Relaxed crystal structures

CsNi2F6 (Imma), relaxed in r2SCAN+U:
{"group": "Imma", "cell": {"a": 7.211, "b": 7.339, "c": 10.148}, "sites": [["Cs", "4e", 0, 0.25, 0.6259], ["Ni", "4a", 0, 0, 0], ["Ni", "4c", 0.25, 0.25, 0.25], ["F", "4e", 0, 0.25, 0.937], ["F", "4e", 0, 0.25, 0.3273], ["F", "16j", 0.1865, 0.0479, 0.1246]]}

CsNi3F12 (P-3), relaxed in r2SCAN+U:
{"group": "P-3", "cell": {"a": 4.991, "c": 10.46}, "sites": [["Cs", "1b", 0, 0, 0.5], ["Ni", "1a", 0, 0, 0], ["Ni", "2d", "1/3", "2/3", 0.2012], ["F", "6g", 0.2852, 0.342, 0.1005], ["F", "6g", 0.395, 0.975, 0.2966]]}

CsNi3F12 (P-1), relaxed in r2SCAN+U:
{"group": "P-1", "cell": {"a": 4.888, "b": 4.918, "c": 10.477, "alpha": 89.33, "beta": 90.26, "gamma": 118.5}, "sites": [["Cs", "1b", 0, 0, 0.5], ["Ni", "1a", 0, 0, 0], ["Ni", "2i", 0.3471, 0.6745, 0.1997], ["F", "2i", 0.3023, 0.3581, 0.0995], ["F", "2i", 0.6722, 0.9624, 0.0994], ["F", "2i", 0.0527, 0.721, 0.0993], ["F", "2i", 0.4033, 0.9824, 0.2957], ["F", "2i", 0.0386, 0.428, 0.2948], ["F", "2i", 0.5978, 0.6086, 0.295]]}

CsNi2F8 (P2/m), relaxed in r2SCAN+U:
{"group": "P2/m", "cell": {"a": 5.07, "b": 6.937, "c": 5.069, "beta": 89.87}, "sites": [["Cs", "1e", 0.5, 0.5, 0], ["Ni", "1a", 0, 0, 0], ["Ni", "1g", 0.5, 0, 0.5], ["F", "2m", 0.333, 0, 0.1875], ["F", "2m", 0.812, 0, 0.3313], ["F", "2i", 0, 0.2528, 0], ["F", "2l", 0.5, 0.2539, 0.5]]}
